Relaxed point defects in CoIr2 (Immm)

Each is one defect in a periodic cell, named by the atoms that it adds and removes. Nearby atoms may have rearranged, and its site needn't be the most stable one. Unless it was free, the lattice is the bulk crystal's, which may come from another functional.

Pb in place of one Co atom (Co18Ir38Pb, net moment 29.8 μB), relaxed in r2SCAN:
57
Lattice="-5.3606 0 7.9203 -6.7007 -5.5815 -3.9601 -1.3401 -9.3025 3.9601" pbc="T T T"
Ir -6.699 -9.318 -1.285
Ir -6.704 -5.585 -1.197
Co -8.042 -11.177 0.004
Co -8.047 -7.447 0.007
Co -5.358 -7.444 0.007
Co -5.365 -3.715 0.005
Co -2.692 -3.722 -0.004
Pb 0 0 0
Ir -6.667 -12.949 1.348
Ir -9.365 -9.325 1.291
Ir -6.695 -9.31 1.303
Ir -4.013 -9.3 1.318
Ir -9.387 -5.58 1.311
Ir -6.709 -5.579 1.338
Ir -4.04 -5.564 1.283
Ir -4.024 -1.869 1.31
Ir -1.382 -1.941 1.355
Ir -10.679 -7.522 2.606
Ir -2.718 -7.363 2.605
Ir -8.04 -11.149 2.671
Ir -5.351 -11.147 2.671
Ir -8.036 -7.453 2.652
Ir -5.363 -7.441 2.656
Ir -5.366 -3.725 2.659
Ir -2.694 -3.747 2.668
Co -9.387 -13.021 3.964
Co -9.377 -9.3 3.966
Co -6.694 -9.295 3.96
Co -4.142 -9.295 3.969
Co -9.259 -5.589 3.951
Co -6.707 -5.589 3.961
Co -4.024 -5.584 3.954
Co -4.014 -1.863 3.956
Ir -8.05 -3.737 5.25
Ir -5.361 -3.735 5.249
Ir -8.036 -11.159 5.262
Ir -10.708 -11.137 5.252
Ir -10.683 -7.521 5.316
Ir -8.039 -7.443 5.265
Ir -5.365 -7.431 5.269
Ir -2.722 -7.362 5.314
Ir -9.378 -13.015 6.61
Ir -12.019 -12.943 6.565
Ir -9.362 -9.32 6.637
Ir -6.693 -9.306 6.583
Ir -4.014 -9.304 6.609
Ir -9.389 -5.584 6.602
Ir -6.706 -5.574 6.618
Ir -4.036 -5.559 6.63
Ir -6.734 -1.935 6.572
Co -10.709 -11.162 7.924
Co -8.037 -11.169 7.915
Co -8.044 -7.44 7.914
Co -5.355 -7.437 7.914
Co -5.359 -3.707 7.916
Ir -6.698 -9.299 9.117
Ir -6.702 -5.566 9.205

Pb in place of one Ir atom (Co19Ir37Pb, net moment 31.5 μB), relaxed in r2SCAN:
57
Lattice="-5.3606 0 7.9203 -6.7007 -5.5815 -3.9601 -1.3401 -9.3025 3.9601" pbc="T T T"
Ir -6.702 -9.282 -1.299
Pb -6.696 -5.579 -1.272
Co -8.034 -11.158 -0.008
Co -8.122 -7.497 0.05
Co -5.278 -7.498 0.049
Co -5.28 -3.666 0.041
Co -2.681 -3.725 -0.005
Ir -6.663 -12.957 1.262
Ir -9.378 -9.315 1.309
Ir -6.696 -9.304 1.307
Ir -4.007 -9.302 1.312
Ir -9.365 -5.58 1.306
Ir -4.032 -5.582 1.295
Ir -1.367 -1.922 1.268
Ir -6.7 -5.582 1.406
Ir -10.715 -7.445 2.641
Ir -2.671 -7.436 2.638
Ir -8.031 -11.18 2.66
Ir -5.344 -11.156 2.667
Ir -8.042 -7.459 2.664
Ir -5.35 -7.459 2.663
Ir -5.354 -3.704 2.659
Ir -2.686 -3.726 2.668
Co -9.46 -12.961 4.01
Co -9.37 -9.315 3.962
Co -6.694 -9.306 3.955
Co -3.988 -9.299 3.984
Co -9.391 -5.577 3.972
Co -6.704 -5.578 3.97
Co -4.034 -5.58 3.955
Co -4.013 -1.855 3.961
Ir -10.687 -7.505 5.225
Ir -2.705 -7.373 5.223
Ir -8.046 -11.165 5.257
Ir -5.359 -11.158 5.269
Ir -10.724 -11.146 5.27
Ir -8.036 -7.445 5.261
Ir -5.355 -7.438 5.264
Ir -8.032 -3.709 5.261
Ir -5.35 -3.711 5.259
Ir -12.062 -13.014 6.599
Ir -9.387 -13.004 6.625
Ir -9.364 -9.303 6.627
Ir -6.708 -9.299 6.614
Ir -4.087 -9.297 6.614
Ir -9.303 -5.58 6.605
Ir -6.683 -5.576 6.612
Ir -4.028 -5.576 6.625
Ir -6.688 -1.862 6.599
Co -8.029 -11.16 7.913
Co -10.714 -11.145 7.922
Co -8.036 -7.44 7.914
Co -5.363 -7.438 7.916
Co -5.354 -3.717 7.919
Ir -6.692 -9.3 9.227
Ir -6.699 -5.572 9.227
Co -6.691 -9.297 11.799
